Relaxed crystal structures

TiFeAs (Pnma), no spin, relaxed in r2SCAN:
{"group": "Pnma", "cell": {"a": 6.157, "b": 3.764, "c": 6.915}, "sites": [["Ti", "4c", 0.0184, 0.25, 0.1918], ["Fe", "4c", 0.1433, 0.25, 0.5615], ["As", "4c", 0.2679, 0.25, 0.8828]]}

TiFeAl (Ama2), relaxed in r2SCAN:
{"group": "Ama2", "cell": {"a": 8.13, "b": 8.531, "c": 4.959}, "sites": [["Ti", "8c", 0.0634, 0.3314, 0], ["Al", "4a", 0, 0, -0.0212], ["Al", "4b", 0.25, 0.0845, 0.2576], ["Fe", "4b", 0.25, 0.0891, 0.7434], ["Fe", "4b", 0.25, 0.8317, -0.0065]]}

Ti2Fe2NiSi (Ama2), relaxed in r2SCAN:
{"group": "Ama2", "cell": {"a": 7.675, "b": 8.277, "c": 4.834}, "sites": [["Ti", "8c", 0.0615, 0.3332, 0], ["Si", "4a", 0, 0, -0.0015], ["Ni", "4b", 0.25, 0.0838, 0.2382], ["Fe", "4b", 0.25, 0.084, 0.7298], ["Fe", "4b", 0.25, 0.8273, -0.0075]]}

Ti3Fe2RuGe3 (Amm2), relaxed in r2SCAN:
{"group": "Amm2", "cell": {"a": 3.336, "b": 11.56, "c": 6.662}, "sites": [["Ti", "2a", 0, 0, 0], ["Ti", "4d", 0, 0.2017, 0.3904], ["Ru", "2b", 0.5, 0, 0.3369], ["Fe", "4e", 0.5, 0.1334, 0.72], ["Ge", "2a", 0, 0, 0.6098], ["Ge", "4e", 0.5, 0.1674, 0.0883]]}

Ti3Fe2NiGe3 (Amm2), relaxed in r2SCAN:
{"group": "Amm2", "cell": {"a": 3.476, "b": 11.25, "c": 6.444}, "sites": [["Ti", "2a", 0, 0, 0], ["Ti", "4d", 0, 0.2089, 0.3974], ["Ni", "2b", 0.5, 0, 0.3426], ["Fe", "4e", 0.5, 0.1281, 0.7237], ["Ge", "2a", 0, 0, 0.5892], ["Ge", "4e", 0.5, 0.1633, 0.1031]]}

Ti4Fe2SiP2 (Amm2), relaxed in PBE:
{"group": "Amm2", "cell": {"a": 3.439, "b": 10.862, "c": 6.473}, "sites": [["Ti", "2a", 0, 0, 0], ["Ti", "4d", 0, 0.207, 0.3727], ["Ti", "2b", 0.5, 0, 0.3381], ["Fe", "4e", 0.5, 0.1277, 0.7174], ["Si", "2a", 0, 0, 0.6095], ["P", "4e", 0.5, 0.1711, 0.0797]]}

Ti3VFe2P3 (Amm2), relaxed in PBE:
{"group": "Amm2", "cell": {"a": 3.425, "b": 10.59, "c": 6.294}, "sites": [["Ti", "2a", 0, 0, 0], ["Ti", "4d", 0, 0.2035, 0.3746], ["V", "2b", 0.5, 0, 0.3441], ["Fe", "4e", 0.5, 0.1233, 0.712], ["P", "2a", 0, 0, 0.6064], ["P", "4e", 0.5, 0.1699, 0.0805]]}

Ti4Fe2As3 (Amm2), relaxed in PBE:
{"group": "Amm2", "cell": {"a": 3.506, "b": 11.266, "c": 6.65}, "sites": [["Ti", "2a", 0, 0, 0], ["Ti", "4d", 0, 0.2033, 0.382], ["Ti", "2b", 0.5, 0, 0.3443], ["Fe", "4e", 0.5, 0.1272, 0.7215], ["As", "2a", 0, 0, 0.6097], ["As", "4e", 0.5, 0.1698, 0.0857]]}

Ti4Fe2Ge3 (Amm2), relaxed in PBE:
{"group": "Amm2", "cell": {"a": 3.504, "b": 11.353, "c": 6.733}, "sites": [["Ti", "2a", 0, 0, 0], ["Ti", "4d", 0, 0.2056, 0.3791], ["Ti", "2b", 0.5, 0, 0.3462], ["Fe", "4e", 0.5, 0.1281, 0.7234], ["Ge", "2a", 0, 0, 0.6134], ["Ge", "4e", 0.5, 0.1697, 0.0868]]}

Sc2Ti2Fe2P3 (Amm2), relaxed in r2SCAN:
{"group": "Amm2", "cell": {"a": 3.524, "b": 11.352, "c": 6.502}, "sites": [["Ti", "2a", 0, 0, 0], ["Sc", "4d", 0, 0.206, 0.3928], ["Ti", "2b", 0.5, 0, 0.3538], ["Fe", "4e", 0.5, 0.1253, 0.7208], ["P", "2a", 0, 0, 0.6194], ["P", "4e", 0.5, 0.1614, 0.0894]]}

Ti3VFe2P3 (Amm2), relaxed in r2SCAN:
{"group": "Amm2", "cell": {"a": 3.339, "b": 10.891, "c": 6.329}, "sites": [["Ti", "2a", 0, 0, 0], ["Ti", "4d", 0, 0.2014, 0.3848], ["V", "2b", 0.5, 0, 0.3418], ["Fe", "4e", 0.5, 0.128, 0.7178], ["P", "2a", 0, 0, 0.6028], ["P", "4e", 0.5, 0.1677, 0.0865]]}

Ti2Fe2GeAs (Pmc21), relaxed in r2SCAN:
{"group": "Pmc2_1", "cell": {"a": 3.546, "b": 7.539, "c": 6.367}, "sites": [["Ti", "2a", 0, 0.9199, 0.046], ["Ti", "2b", 0.5, 0.5821, 0.955], ["Fe", "2a", 0, 0.3095, 0.1299], ["Fe", "2b", 0.5, 0.1908, 0.8727], ["Ge", "2a", 0, 0.6156, 0.2502], ["As", "2b", 0.5, 0.8848, 0.7517]]}
